Relaxed point defects in NaAgLa4O8 (Pmna)

Each is one defect in a periodic cell, named by the atoms that it adds and removes. Nearby atoms may have rearranged, and its site needn't be the most stable one. Unless it was free, the lattice is the bulk crystal's, which may come from another functional.

O in place of one La atom (Ag8La31Na8O65, charge +2, atomic moments summing to 2.6 μB), loosely relaxed in r2SCAN:
112
Lattice="0 11.7423 0 12.4444 0 0 0 5.8712 -11.7352" pbc="T T T"
O 3.774 6.544 -11.705
La 10.501 8.891 -11.705
La 1.666 8.981 -11.734
La 8.024 11.768 -11.719
La 1.864 14.652 -11.617
O 3.258 7.131 -10.593
O 6.071 10.385 -10.452
O 6.711 16.117 -10.463
O 0.061 7.572 -10.387
O 12.347 13.48 -10.398
O 9.375 7.32 -10.297
O 9.249 10.282 -10.264
O 9.275 13.185 -10.262
O 9.238 16.14 -10.304
O 6.362 7.653 -10.184
O 3.029 10.107 -10.238
O 3.059 13.044 -10.214
O 6.185 13.431 -10.185
O 12.436 10.335 -10.083
O 3.024 15.936 -10.092
O 12.371 16.247 -10.014
Na 5.792 5.848 -9.021
La 10.561 5.904 -8.838
Ag 0.025 8.779 -8.813
La 8.112 8.762 -8.786
La 4.477 8.906 -8.768
Na 6.446 11.749 -8.792
La 10.519 11.767 -8.807
Ag 12.408 14.66 -8.804
La 1.852 5.682 -8.715
La 1.844 11.663 -8.721
La 4.308 14.529 -8.737
La 8.068 14.68 -8.734
O 0.01 7.204 -7.6
O 12.428 13.074 -7.605
O 3.164 7.33 -7.518
O 6.229 4.232 -7.408
O 9.393 4.451 -7.363
O 9.371 7.358 -7.354
O 6.215 10.08 -7.398
O 3.147 4.391 -7.27
O 3.187 10.292 -7.307
O 9.346 10.324 -7.325
O 9.335 13.235 -7.3
O 0.116 4.14 -7.232
O 6.239 7.283 -7.173
O 0.058 10.008 -7.244
O 3.089 13.178 -7.229
O 6.224 13.152 -7.138
Ag 6.214 2.939 -5.872
La 10.561 2.956 -5.851
La 4.395 5.865 -5.882
La 8.095 5.878 -5.948
Na 12.299 5.864 -5.877
La 1.926 8.769 -5.906
Ag 6.241 8.807 -5.868
La 10.577 8.795 -5.893
Na 12.279 11.732 -5.884
La 1.892 2.917 -5.814
La 4.422 11.722 -5.826
La 8.126 11.753 -5.808
O 6.126 4.45 -4.562
O 6.294 10.343 -4.579
O 0.036 7.601 -4.545
O 0.072 13.423 -4.478
O 3.101 4.391 -4.398
O 9.267 4.383 -4.448
O 3.119 7.268 -4.447
O 9.314 7.31 -4.443
O 6.217 7.528 -4.35
O 3.174 10.202 -4.378
O 9.449 10.278 -4.413
O 9.403 13.171 -4.389
O 6.246 13.389 -4.35
O 12.36 4.487 -4.175
O 0.115 10.395 -4.156
O 3.214 13.161 -4.194
La 4.486 3.139 -3.018
La 1.809 5.886 -2.983
La 10.48 5.878 -2.958
Ag 0.007 8.799 -2.954
La 8.117 8.927 -3.002
La 1.852 11.685 -3.026
Ag 0.036 2.941 -2.934
La 8.125 2.861 -2.928
Na 6.636 5.908 -2.943
La 4.432 8.65 -2.933
La 10.627 11.752 -2.924
Na 5.686 11.771 -2.733
O 12.312 7.215 -1.767
O 0.284 1.4 -1.691
O 6.339 9.964 -1.623
O 9.503 1.537 -1.48
O 6.128 4.32 -1.512
O 3.022 4.369 -1.49
O 9.253 4.478 -1.466
O 3.01 7.352 -1.476
O 9.203 7.389 -1.485
O 3.101 10.228 -1.51
O 9.363 10.373 -1.487
O 6.518 1.608 -1.405
O 12.388 4.193 -1.377
O 0.03 10 -1.365
O 6.03 7.259 -1.24
O 3.381 1.325 -1.096
La 8.028 0.141 -0.102
La 10.485 8.784 -0.061
Ag 6.238 3.007 -0.014
La 4.305 5.824 -0.007
Na 12.37 5.923 -0.012
Ag 6.292 8.793 -0.017
Na 12.386 11.74 -0.017

O in place of one La atom (Ag8La31Na8O65, charge -2, atomic moments summing to 0.9 μB), loosely relaxed in r2SCAN:
112
Lattice="0 11.7423 0 12.4444 0 0 0 5.8712 -11.7352" pbc="T T T"
Ag 6.272 8.829 -11.73
Na 0.127 11.717 -11.714
La 8.05 11.733 -11.668
La 10.509 14.655 -11.701
Na 0.056 17.605 -11.734
La 7.997 5.894 -11.585
La 10.577 8.828 -11.644
La 1.869 14.665 -11.565
Na 4.549 5.869 -11.312
O 6.134 10.395 -10.496
O 0.038 7.613 -10.386
O 0.017 13.466 -10.374
O 6.369 16.109 -10.428
O 3.102 10.216 -10.288
O 3.119 13.123 -10.275
O 3.133 7.345 -10.235
O 9.386 7.279 -10.181
O 6.36 7.629 -10.15
O 9.272 10.241 -10.199
O 9.313 13.146 -10.215
O 6.264 13.397 -10.174
O 3.129 15.991 -10.162
O 9.399 16.096 -10.199
O 0.043 16.245 -9.979
O 12.393 10.423 -9.938
La 1.974 5.885 -8.873
La 4.409 8.749 -8.856
La 10.635 5.855 -8.769
Ag 0.038 8.802 -8.778
La 1.942 11.711 -8.778
Na 6.279 11.742 -8.771
La 10.551 11.737 -8.765
Ag 0.017 14.657 -8.77
La 4.453 14.749 -8.83
La 8.092 14.745 -8.771
La 8.096 8.724 -8.724
O 0.066 7.192 -7.604
O 0.067 13.059 -7.583
O 6.276 4.168 -7.363
O 6.278 10.066 -7.385
O 3.217 13.235 -7.386
O 3.168 4.468 -7.342
O 9.382 4.452 -7.29
O 3.152 7.395 -7.33
O 9.398 7.352 -7.279
O 3.193 10.324 -7.328
O 9.392 13.26 -7.254
O 0.004 4.106 -7.178
O 0.063 9.976 -7.157
O 9.393 10.32 -7.248
O 6.29 7.3 -7.059
O 6.337 13.096 -7.04
La 1.964 14.663 -5.964
Na 0.145 5.868 -5.864
La 4.411 5.88 -5.941
La 8.08 5.851 -5.917
La 1.967 8.847 -5.857
La 4.457 11.743 -5.914
Ag 6.275 2.927 -5.816
La 10.571 2.974 -5.793
La 10.594 8.772 -5.82
Ag 6.264 8.85 -5.818
Na 12.235 11.742 -5.843
La 8.161 11.755 -5.774
O 6.156 4.53 -4.64
O 6.292 10.425 -4.572
O 3.041 4.429 -4.46
O 0.101 7.636 -4.534
O 3.25 13.224 -4.532
O 0.171 13.492 -4.512
O 9.252 4.336 -4.36
O 3.175 7.31 -4.409
O 9.32 7.271 -4.375
O 6.221 7.612 -4.253
O 9.419 10.223 -4.333
O 3.211 10.279 -4.337
O 9.451 13.129 -4.311
O 6.309 13.44 -4.233
O 12.352 4.562 -4.104
O 0.067 10.427 -4.081
La 1.917 11.974 -3.107
La 4.39 3.1 -3.015
La 1.861 5.929 -2.974
Ag 0.013 2.959 -2.919
La 10.5 5.835 -2.885
Na 6.538 5.86 -2.947
La 4.42 8.72 -2.949
Ag 0.003 8.8 -2.916
La 8.1 8.865 -2.904
La 8.124 2.804 -2.809
La 10.602 11.687 -2.788
Na 5.785 11.782 -2.769
O 12.375 7.173 -1.751
O 0.082 1.36 -1.734
O 3.171 1.698 -1.713
O 6.208 4.183 -1.574
O 6.198 9.943 -1.605
O 3.086 4.556 -1.508
O 3.038 7.494 -1.481
O 9.458 1.483 -1.363
O 9.29 4.438 -1.4
O 9.25 7.362 -1.424
O 9.274 10.314 -1.392
O 12.396 4.123 -1.313
O 6.132 7.191 -1.253
O 12.297 9.941 -1.3
O 3.197 10.509 -1.341
O 6.494 1.431 -1.235
O 2.116 11.125 -0.772
La 2.001 2.831 -0.062
La 4.342 5.867 -0.015
Ag 6.236 8.758 -0.005

Na in place of one O atom (Ag8La32Na9O63, charge +1), loosely relaxed in r2SCAN:
112
Lattice="0 11.7423 0 12.4444 0 0 0 5.8712 -11.7352" pbc="T T T"
La 8.078 5.906 -11.656
Ag 6.216 8.814 -11.727
La 10.545 8.971 -11.712
Na 12.371 11.805 -11.72
La 10.558 14.634 -11.659
Ag 6.226 14.702 -11.73
Na 11.15 17.582 -11.683
La 8.086 11.794 -11.639
O 6.161 16.312 -10.554
O 6.189 10.406 -10.536
O 2.89 7.253 -10.382
O 0.072 13.535 -10.396
O 9.557 7.249 -10.258
O 12.424 10.223 -10.255
O 3.134 10.261 -10.319
O 3.148 13.135 -10.323
O 3.062 16.103 -10.317
O 9.284 10.241 -10.179
O 9.396 13.126 -10.188
O 9.344 16.107 -10.189
O 6.253 7.599 -10.14
O 6.294 13.501 -10.135
O 12.402 16.47 -10.046
Ag 0.003 8.658 -8.936
La 4.299 8.82 -8.855
La 1.85 11.745 -8.856
La 4.34 14.685 -8.852
Na 6.2 5.862 -8.771
Na 6.216 11.738 -8.796
Ag 0.007 14.769 -8.83
La 1.877 5.84 -8.701
La 8.116 8.774 -8.738
La 10.608 11.645 -8.679
La 8.147 14.633 -8.722
La 10.573 5.821 -8.582
O 0.055 7.087 -7.618
O 0.058 13.174 -7.622
O 6.209 4.103 -7.478
O 6.149 9.962 -7.497
O 3.153 7.38 -7.379
O 3.073 10.323 -7.414
O 3.115 13.237 -7.406
O 3.135 4.43 -7.326
O 9.328 7.374 -7.253
O 9.245 10.313 -7.276
O 9.396 13.217 -7.256
O 12.418 4.178 -7.207
O 9.301 4.425 -7.197
O 12.316 10.12 -7.125
O 6.269 13.084 -7.056
O 6.26 7.197 -7.035
La 1.807 8.835 -5.976
Ag 6.219 2.944 -5.862
La 4.347 5.893 -5.859
Ag 6.201 8.811 -5.868
La 4.334 11.723 -5.947
La 1.884 14.671 -5.912
La 10.563 2.963 -5.764
Na 0.018 5.887 -5.795
La 8.074 5.91 -5.767
La 10.571 8.883 -5.828
Na 0.003 11.821 -5.838
La 8.078 11.778 -5.81
O 6.161 4.542 -4.661
O 6.139 10.422 -4.69
O 3.082 7.326 -4.458
O 0.005 7.652 -4.468
O 3.037 10.28 -4.476
O 3.132 13.185 -4.487
O 3.054 4.395 -4.429
O 9.306 4.386 -4.304
O 9.323 7.312 -4.318
O 9.295 10.278 -4.325
O 9.333 13.189 -4.345
O 0.027 13.378 -4.34
O 6.251 13.51 -4.254
O 12.377 4.432 -4.154
O 6.223 7.644 -4.248
O 12.378 10.452 -4.076
La 1.862 11.811 -3.057
La 4.326 2.975 -2.99
La 1.854 5.934 -2.977
La 4.301 8.869 -3.016
La 8.091 2.932 -2.864
Na 6.241 5.892 -2.913
La 10.565 5.89 -2.885
La 8.108 8.815 -2.864
Ag 12.431 8.877 -2.871
Na 6.21 11.757 -2.94
La 10.558 11.762 -2.929
Ag 12.428 2.934 -2.829
O 0.053 7.283 -1.681
O 6.16 4.138 -1.581
O 6.159 10.022 -1.592
O 3.104 1.536 -1.538
O 3.089 4.502 -1.51
O 3.164 7.391 -1.538
O 3.024 10.39 -1.487
O 0.024 1.456 -1.378
O 9.354 1.526 -1.408
O 12.391 4.274 -1.393
O 9.297 4.5 -1.39
O 9.357 7.396 -1.398
O 9.359 10.379 -1.356
O 12.402 10.087 -1.252
O 6.256 1.341 -1.18
O 6.296 7.233 -1.179
La 1.874 3.083 -0.081
La 4.391 5.871 -0.051
La 1.908 8.711 -0.051
Na 1.282 11.647 -0.069
La 4.347 11.747 -0.045

Na in place of one O atom (Ag8La32Na9O63, charge +3), relaxed in r2SCAN:
112
Lattice="0 11.7423 0 12.4444 0 0 0 5.8712 -11.7352" pbc="T T T"
La 8.131 5.87 -11.73
Ag 6.186 8.801 -11.723
La 4.388 11.74 -11.729
Na 12.341 11.764 -11.733
La 10.58 14.627 -11.732
Ag 6.252 14.664 -11.717
Na 1.353 17.591 -11.708
O 6.219 10.357 -10.475
O 6.284 16.224 -10.484
O 0.316 7.459 -10.36
O 0.012 13.449 -10.369
O 9.454 7.275 -10.299
O 9.347 10.245 -10.272
O 3.13 13.173 -10.257
O 9.345 13.161 -10.277
O 9.4 16.14 -10.278
O 3.079 16.391 -10.288
O 6.077 7.557 -10.175
O 3.138 10.131 -10.245
O 6.236 13.452 -10.153
O 0.057 10.301 -10.105
O 0.009 16.273 -10.082
Na 6.167 5.879 -8.785
Ag 0.095 8.763 -8.829
La 8.178 8.798 -8.796
La 1.891 11.738 -8.774
Na 6.325 11.77 -8.786
La 10.588 11.752 -8.796
Ag 0.01 14.696 -8.83
La 4.344 14.677 -8.757
La 8.12 14.704 -8.821
La 10.579 5.848 -8.726
La 4.5 8.951 -8.691
La 1.747 5.734 -8.591
O -0.001 13.136 -7.587
O 6.205 4.133 -7.461
O 0.034 7.262 -7.512
O 3.163 7.37 -7.549
O 6.29 10.037 -7.43
O 9.357 10.317 -7.352
O 9.328 13.236 -7.357
O 0.062 4.234 -7.283
O 3.119 4.414 -7.275
O 9.353 4.446 -7.315
O 9.375 7.376 -7.331
O 0.038 10.046 -7.301
O 3.174 10.353 -7.31
O 3.097 13.255 -7.297
O 6.263 7.255 -7.068
O 6.178 13.104 -7.054
Ag 6.215 2.954 -5.854
La 4.412 5.852 -5.882
La 1.913 8.788 -5.917
La 10.594 8.834 -5.864
Na 0.066 11.741 -5.893
La 8.087 11.733 -5.915
La 10.549 14.649 -5.87
La 1.885 2.95 -5.791
La 8.126 5.887 -5.838
Na 12.259 5.885 -5.803
Ag 6.267 8.823 -5.843
La 4.355 11.789 -5.798
O 6.278 4.557 -4.672
O 6.209 10.4 -4.635
O 3.159 7.294 -4.487
O 0.051 7.614 -4.459
O 12.408 13.412 -4.466
O 3.186 4.362 -4.366
O 9.391 4.383 -4.389
O 9.388 7.308 -4.396
O 3.068 10.237 -4.406
O 9.318 10.251 -4.415
O 9.283 13.18 -4.429
O 6.27 7.619 -4.266
O 3.077 13.169 -4.286
O 0.065 4.462 -4.176
O 12.43 10.401 -4.154
O 6.166 13.521 -4.247
La 1.906 5.902 -2.986
La 4.36 8.821 -2.978
La 1.825 11.703 -2.952
Na 6.473 11.764 -2.964
La 10.556 11.779 -3.022
La 4.333 2.907 -2.853
Ag 12.435 2.916 -2.921
La 8.1 2.975 -2.947
Na 6.179 5.878 -2.927
La 10.602 5.878 -2.926
La 8.151 8.796 -2.934
Ag 0.031 8.856 -2.897
O 0.065 7.302 -1.653
O 12.418 1.357 -1.643
O 9.346 1.511 -1.468
O 6.211 4.168 -1.546
O 3.098 4.48 -1.464
O 9.339 4.47 -1.462
O 3.154 7.365 -1.494
O 9.363 7.366 -1.473
O 6.197 10.077 -1.525
O 3.111 10.299 -1.48
O 12.429 4.205 -1.396
O 9.396 10.359 -1.447
O 0.07 10.107 -1.307
O 6.214 1.374 -1.243
O 6.239 7.229 -1.202
O 3.032 1.446 -1.111
La 1.751 3.147 -0.069
La 4.547 11.581 -0.149
Na 11.351 0.007 -0.004
La 10.538 3.009 -0.037
La 8.09 5.881 0.001
La 1.894 8.723 -0.037

Na in place of one O atom (Ag8La32Na9O63, charge +2, atomic moments summing to 0.8 μB), relaxed in r2SCAN:
112
Lattice="0 11.7423 0 12.4444 0 0 0 5.8712 -11.7352" pbc="T T T"
La 8.076 5.909 -11.673
Ag 6.215 8.815 -11.724
La 8.065 11.794 -11.667
Na 12.393 11.801 -11.712
La 10.551 14.632 -11.687
Ag 6.221 14.708 -11.728
Na 11.142 17.569 -11.7
O 6.19 10.408 -10.535
O 6.171 16.308 -10.541
O 2.817 7.257 -10.368
O 0.047 13.535 -10.388
O 9.618 7.26 -10.273
O 3.13 10.263 -10.307
O 3.14 13.142 -10.312
O 3.066 16.11 -10.296
O 12.412 10.234 -10.192
O 9.279 10.258 -10.201
O 9.367 13.143 -10.21
O 9.341 16.118 -10.199
O 6.249 7.603 -10.133
O 6.273 13.491 -10.148
O 12.404 16.46 -10.055
Na 6.204 5.867 -8.769
La 4.297 8.822 -8.84
Ag 12.438 8.75 -8.837
Na 6.214 11.737 -8.798
La 1.875 11.765 -8.846
La 4.347 14.682 -8.838
Ag 0.002 14.775 -8.833
La 1.892 5.812 -8.684
La 8.124 8.79 -8.744
La 10.564 11.712 -8.731
La 8.116 14.652 -8.739
La 10.547 5.801 -8.59
O 0.038 7.145 -7.622
O 0.042 13.184 -7.617
O 6.201 4.118 -7.463
O 6.171 9.959 -7.496
O 3.152 7.366 -7.363
O 3.079 10.318 -7.39
O 3.113 13.233 -7.394
O 3.135 4.418 -7.311
O 9.32 7.369 -7.26
O 9.29 10.317 -7.284
O 9.375 13.227 -7.284
O 12.421 4.207 -7.229
O 9.288 4.42 -7.208
O 12.378 10.084 -7.182
O 6.257 13.091 -7.069
O 6.252 7.194 -7.029
Ag 6.216 2.938 -5.863
La 4.363 5.875 -5.853
La 1.872 8.805 -5.909
Ag 6.207 8.808 -5.865
La 4.347 11.73 -5.928
Na 0 11.803 -5.867
La 1.886 14.671 -5.89
La 10.553 2.958 -5.776
Na 0.008 5.889 -5.802
La 8.063 5.898 -5.772
La 10.538 8.843 -5.798
La 8.076 11.772 -5.825
O 6.161 10.417 -4.685
O 6.173 4.522 -4.643
O 0.012 7.628 -4.464
O 3.124 13.177 -4.475
O 3.063 4.388 -4.418
O 3.105 7.32 -4.438
O 3.063 10.268 -4.446
O 9.331 13.182 -4.365
O 9.315 4.386 -4.318
O 9.328 7.316 -4.333
O 9.301 10.268 -4.333
O 0.016 13.354 -4.327
O 6.244 13.49 -4.268
O 12.39 4.41 -4.164
O 6.231 7.639 -4.246
O 12.388 10.418 -4.136
La 4.337 2.965 -2.984
La 1.863 5.925 -2.967
La 4.326 8.858 -2.98
La 1.866 11.795 -3.046
La 8.08 2.937 -2.888
Na 6.221 5.888 -2.911
La 10.565 5.89 -2.892
La 8.098 8.818 -2.866
Ag 12.436 8.87 -2.887
Na 6.213 11.759 -2.938
La 10.561 11.76 -2.947
Ag 12.428 2.926 -2.827
O 0.046 7.296 -1.673
O 6.17 4.14 -1.576
O 6.173 10.043 -1.576
O 3.102 1.532 -1.526
O 3.103 4.498 -1.506
O 3.154 7.389 -1.523
O 3.035 10.388 -1.465
O 0.02 1.465 -1.367
O 9.349 1.53 -1.428
O 12.399 4.281 -1.395
O 9.291 4.5 -1.412
O 9.348 7.394 -1.416
O 9.361 10.384 -1.363
O 12.409 10.102 -1.288
O 6.246 1.342 -1.176
O 6.275 7.253 -1.197
La 1.9 3.084 -0.102
Na 1.281 11.648 -0.065
La 10.518 3.103 -0.016
La 4.392 5.877 -0.038
La 1.905 8.718 -0.047
La 4.347 11.75 -0.032

Na in place of one La atom (Ag8La31Na9O64, charge -2), relaxed in r2SCAN:
112
Lattice="0 11.7423 0 12.4444 0 0 0 5.8712 -11.7352" pbc="T T T"
La 8.083 5.88 -11.734
Na 0.282 11.646 -11.725
La 4.295 11.706 -11.728
La 1.856 14.676 -11.733
O 6.238 10.4 -10.543
O 6.214 16.272 -10.541
O 12.393 13.439 -10.392
O 9.282 7.284 -10.272
O 12.249 7.508 -10.275
O 9.322 10.228 -10.279
O 3.053 13.17 -10.277
O 9.295 13.164 -10.273
O 3.083 16.092 -10.268
O 9.335 16.109 -10.27
O 3.141 7.218 -10.199
O 3.159 10.32 -10.19
O 6.223 7.617 -10.139
O 6.197 13.494 -10.13
O 0.008 16.241 -10.053
O 12.341 10.404 -9.957
La 10.6 5.909 -8.864
La 4.288 8.814 -8.858
La 1.879 5.886 -8.79
Na 6.142 5.876 -8.804
La 8.113 8.805 -8.81
Ag 12.417 8.799 -8.778
La 1.868 11.699 -8.794
Na 6.184 11.738 -8.805
La 10.562 11.749 -8.842
La 4.308 14.67 -8.827
La 8.109 14.697 -8.804
Ag 12.437 14.67 -8.819
O 12.409 13.101 -7.59
O 6.23 4.113 -7.479
O 0.023 7.239 -7.541
O 6.233 9.987 -7.472
O 3.105 13.241 -7.351
O 3.139 4.462 -7.346
O 9.362 4.459 -7.332
O 3.119 7.375 -7.307
O 9.369 7.388 -7.343
O 3.109 10.322 -7.3
O 9.354 10.337 -7.332
O 9.319 13.263 -7.336
O 0.03 4.142 -7.237
O 0.049 10.014 -7.195
O 6.26 7.189 -7.043
O 6.216 13.067 -7.05
La 1.892 2.944 -5.874
La 4.36 5.871 -5.869
La 8.143 5.869 -5.867
Na 12.367 5.87 -5.867
La 1.892 8.795 -5.861
Ag 6.23 8.803 -5.869
La 10.575 8.811 -5.861
La 4.341 11.739 -5.869
La 8.113 11.74 -5.869
Na 12.432 11.741 -5.867
Ag 6.233 14.677 -5.869
La 10.578 14.667 -5.881
O 6.266 4.549 -4.695
O 6.218 10.414 -4.688
O 0.028 7.598 -4.497
O 0.053 13.473 -4.545
O 9.374 4.349 -4.396
O 3.124 4.363 -4.431
O 3.139 7.277 -4.388
O 9.366 7.276 -4.405
O 3.107 10.238 -4.384
O 9.322 10.216 -4.402
O 9.359 13.142 -4.409
O 3.115 13.16 -4.436
O 6.227 7.624 -4.258
O 6.242 13.492 -4.266
O 0.03 4.508 -4.185
O 12.413 10.378 -4.146
Ag 12.424 2.938 -2.956
La 4.296 2.926 -2.881
La 8.12 2.933 -2.93
La 10.605 5.829 -2.876
La 1.887 5.851 -2.943
Na 6.134 5.862 -2.933
La 4.311 8.811 -2.907
La 8.11 8.783 -2.937
Ag 12.44 8.811 -2.915
Na 6.176 11.743 -2.932
La 10.566 11.728 -2.895
La 1.874 11.784 -2.941
O 12.348 1.327 -1.786
O 0.011 7.238 -1.683
O 6.242 4.121 -1.599
O 6.206 9.987 -1.608
O 3.162 1.426 -1.547
O 9.324 1.507 -1.461
O 12.268 4.22 -1.452
O 3.162 4.528 -1.541
O 9.294 4.453 -1.466
O 3.086 7.393 -1.462
O 9.337 7.368 -1.47
O 3.055 10.313 -1.455
O 9.3 10.312 -1.466
O 12.396 10.04 -1.34
O 6.233 1.339 -1.194
O 6.216 7.209 -1.197
La 4.288 0.041 0
Na 0.291 0.094 -0.01
Na 2.094 2.945 -0.009
Ag 6.24 2.934 -0.001
La 10.64 2.933 -0.002
La 8.083 5.852 -0.009
Ag 6.205 8.805 -0.001
La 10.561 8.803 0

Na in place of one La atom (Ag8La31Na9O64, charge -1, atomic moments summing to 0.9 μB), loosely relaxed in r2SCAN:
112
Lattice="0 11.7423 0 12.4444 0 0 0 5.8712 -11.7352" pbc="T T T"
La 4.314 5.884 -11.731
Na 2 8.842 -11.717
La 10.638 8.814 -11.732
Na 0.312 11.649 -11.728
La 4.304 11.718 -11.717
La 10.569 14.679 -11.734
O 6.221 10.401 -10.549
O 6.203 16.275 -10.544
O 12.415 13.441 -10.396
O 9.289 7.287 -10.271
O 12.281 7.519 -10.285
O 9.31 10.23 -10.277
O 3.055 13.166 -10.273
O 9.301 13.166 -10.277
O 3.092 16.103 -10.264
O 9.336 16.116 -10.267
O 3.117 7.241 -10.234
O 3.131 10.312 -10.206
O 6.203 7.615 -10.139
O 6.192 13.493 -10.129
O 0.015 16.242 -10.053
O 12.341 10.402 -9.962
La 10.595 5.905 -8.863
La 4.299 8.832 -8.851
La 1.859 5.873 -8.77
Na 6.167 5.871 -8.8
La 8.117 8.808 -8.805
Ag 12.419 8.801 -8.782
La 1.853 11.707 -8.778
Na 6.203 11.738 -8.803
La 10.564 11.742 -8.847
Ag 0.007 14.668 -8.823
La 4.308 14.665 -8.809
La 8.117 14.694 -8.8
O 12.421 13.102 -7.594
O 6.227 4.112 -7.476
O 0.039 7.236 -7.548
O 6.226 9.983 -7.476
O 0.039 4.151 -7.25
O 3.131 4.459 -7.334
O 9.374 4.459 -7.336
O 3.134 7.369 -7.334
O 9.375 7.386 -7.345
O 3.115 10.32 -7.312
O 9.353 10.331 -7.327
O 3.094 13.242 -7.334
O 9.321 13.256 -7.335
O 0.053 10.018 -7.207
O 6.263 7.189 -7.044
O 6.209 13.066 -7.047
La 1.885 2.944 -5.858
La 4.369 5.869 -5.872
La 8.149 5.867 -5.869
Na 12.333 5.868 -5.868
La 1.885 8.789 -5.879
Ag 6.226 8.803 -5.871
La 10.578 8.813 -5.858
La 4.339 11.734 -5.868
La 8.109 11.738 -5.867
Na 12.41 11.739 -5.871
Ag 6.229 14.676 -5.867
La 10.578 14.665 -5.883
O 6.262 4.546 -4.691
O 6.208 10.411 -4.689
O 0.034 7.586 -4.489
O 0.061 13.46 -4.534
O 3.138 4.363 -4.413
O 9.381 4.351 -4.398
O 3.133 7.275 -4.404
O 9.372 7.277 -4.403
O 3.088 10.236 -4.388
O 9.322 10.222 -4.399
O 9.358 13.145 -4.411
O 3.128 13.154 -4.397
O 6.227 7.624 -4.261
O 6.236 13.496 -4.26
O 0.044 4.499 -4.188
O 12.42 10.38 -4.144
Ag 12.423 2.936 -2.957
La 1.862 5.86 -2.965
La 1.837 11.761 -2.966
La 4.316 2.937 -2.898
La 8.129 2.936 -2.933
La 10.603 5.832 -2.877
Na 6.159 5.869 -2.934
Ag 0.007 8.81 -2.916
La 4.315 8.81 -2.927
La 8.113 8.783 -2.937
Na 6.195 11.739 -2.936
La 10.562 11.729 -2.892
O 12.352 1.336 -1.776
O 0.021 7.238 -1.684
O 6.222 4.119 -1.603
O 6.198 9.983 -1.61
O 3.115 1.458 -1.501
O 9.319 1.509 -1.459
O 12.294 4.215 -1.452
O 3.13 4.499 -1.515
O 9.299 4.454 -1.467
O 3.093 7.381 -1.474
O 9.347 7.371 -1.473
O 3.065 10.337 -1.469
O 9.302 10.316 -1.462
O 12.417 10.042 -1.345
O 6.209 1.331 -1.193
O 6.208 7.205 -1.191
La 8.09 0.008 0.001
Na 0.32 0.09 -0.008
Ag 6.217 2.931 -0.004
La 8.092 5.856 -0.011
La 1.862 8.807 -0.003
Ag 6.203 8.804 -0.001

Ag in place of one O atom (Ag9La32Na8O63, charge +1), loosely relaxed in r2SCAN:
112
Lattice="0 11.7423 0 12.4444 0 0 0 5.8712 -11.7352" pbc="T T T"
Ag 6.225 8.812 -11.727
Ag 6.215 14.707 -11.734
La 8.099 5.946 -11.599
La 10.489 9.104 -11.65
La 8.095 11.899 -11.588
La 10.575 14.779 -11.597
Ag 11.32 6.236 -11.456
O 6.109 16.312 -10.557
O 6.145 10.414 -10.548
O 2.928 7.244 -10.445
O 3.094 10.229 -10.388
O 3.178 13.115 -10.387
O 0.114 13.551 -10.414
O 3.042 16.079 -10.402
O 9.58 7.303 -10.191
O 12.342 10.279 -10.219
O 6.324 7.613 -10.128
O 9.223 10.299 -10.119
O 9.436 13.183 -10.128
O 6.342 13.509 -10.136
O 9.259 16.133 -10.1
O 12.371 16.455 -10.041
Ag 12.423 8.676 -8.94
La 4.304 8.815 -8.919
La 1.861 11.746 -8.914
La 4.34 14.692 -8.912
La 1.89 5.834 -8.776
Na 6.238 5.856 -8.776
Na 6.245 11.736 -8.799
Ag 0.014 14.749 -8.823
La 8.121 8.772 -8.666
La 10.614 11.653 -8.647
La 8.148 14.617 -8.648
La 10.573 5.792 -8.527
O 0.106 7.079 -7.655
O 0.112 13.142 -7.628
O 6.156 4.104 -7.469
O 6.123 9.959 -7.499
O 3.07 10.304 -7.483
O 3.147 13.218 -7.471
O 3.116 4.408 -7.398
O 3.179 7.364 -7.445
O 12.382 4.157 -7.197
O 9.37 7.377 -7.199
O 9.247 10.326 -7.221
O 9.442 13.218 -7.186
O 9.287 4.421 -7.136
O 12.307 10.103 -7.12
O 6.321 13.08 -7.054
O 6.312 7.194 -7.039
La 1.816 8.806 -6.04
La 4.348 11.69 -6.012
La 1.898 14.63 -5.975
Ag 6.227 2.938 -5.86
La 4.345 5.85 -5.933
Ag 6.21 8.805 -5.873
Na 0.051 5.878 -5.81
La 10.578 8.909 -5.762
Na 12.394 11.819 -5.831
La 10.575 2.985 -5.701
La 8.092 5.928 -5.719
La 8.106 11.809 -5.744
O 6.143 4.535 -4.659
O 6.116 10.413 -4.69
O 3.052 4.368 -4.495
O 3.108 7.307 -4.525
O 0.039 7.656 -4.512
O 3.026 10.266 -4.547
O 3.175 13.165 -4.547
O 0.102 13.428 -4.391
O 9.337 7.326 -4.259
O 6.269 7.63 -4.26
O 9.28 10.283 -4.261
O 9.38 13.195 -4.269
O 6.318 13.503 -4.253
O 9.3 4.399 -4.246
O 12.349 4.476 -4.115
O 12.338 10.46 -4.066
La 4.306 8.873 -3.079
La 1.88 11.811 -3.138
La 4.33 2.966 -3.042
La 1.878 5.925 -3.042
Na 6.221 5.886 -2.91
Ag 0.008 8.857 -2.897
Na 6.252 11.749 -2.937
La 8.103 2.934 -2.825
Ag 12.424 2.933 -2.841
La 10.57 5.907 -2.844
La 8.107 8.804 -2.806
La 10.569 11.736 -2.824
O 0.144 7.245 -1.734
O 3.118 1.51 -1.594
O 6.106 4.122 -1.592
O 3.06 4.459 -1.563
O 3.218 7.355 -1.606
O 6.094 10.017 -1.597
O 3.012 10.367 -1.565
O 0.086 1.376 -1.464
O 9.379 1.578 -1.335
O 12.339 4.22 -1.342
O 9.25 4.561 -1.347
O 9.421 7.448 -1.334
O 12.388 10.043 -1.269
O 9.28 10.394 -1.323
O 6.294 1.335 -1.174
O 6.34 7.24 -1.185
Na 1.37 11.53 -0.164
La 1.883 3.028 -0.138
La 4.387 5.816 -0.105
La 1.928 8.649 -0.125
La 4.37 11.709 -0.114
Na 12.361 5.96 0
